Relaxed structures from a DFT study of gaseous Ir(CO)(CNMe); name: carbonyl(methyl isocyanide)iridium

They can include metastable forms and fragments. An ion may have rearranged or come apart. Learned potentials proposed many of the starting structures.

The neutral form of Ir(CO)(CNMe) (3 C, 3 H, 1 Ir, 1 N and 1 O atoms, doublet), relaxed in ωB97X-D3(BJ):
9
pbc="F F F"
Ir -1.841 0.648 0.962
C -3.435 1.207 1.797
O -4.402 1.545 2.303
C -0.159 0.057 0.082
N 0.822 -0.288 -0.43
C 2.025 -0.711 -1.059
H 2.72 -1.074 -0.301
H 2.47 0.13 -1.591
H 1.801 -1.513 -1.763

The cation of Ir(CO)(CNMe) (3 C, 3 H, 1 Ir, 1 N and 1 O atoms, charge +1, singlet), relaxed in ωB97X-D3(BJ):
9
pbc="F F F"
Ir 1.346 2.268 0.586
C 2.425 1.495 -0.65
O 3.09 1.003 -1.423
C 0.178 0.813 0.415
N -0.548 -0.073 0.321
C -1.458 -1.177 0.21
H -1.353 -1.806 1.092
H -2.472 -0.784 0.139
H -1.208 -1.739 -0.689

The anion of Ir(CO)(CNMe) (3 C, 3 H, 1 Ir, 1 N and 1 O atoms, charge -1, singlet), relaxed in ωB97X-D3(BJ):
9
pbc="F F F"
Ir -1.582 1.318 0.944
C -1.212 2.449 -0.427
O -0.768 2.954 -1.39
C -0.769 -0.3 1.211
N -0.01 -1.251 1.015
C 0.901 -1.278 -0.118
H 1.935 -1.349 0.238
H 0.8 -0.38 -0.738
H 0.704 -2.162 -0.735
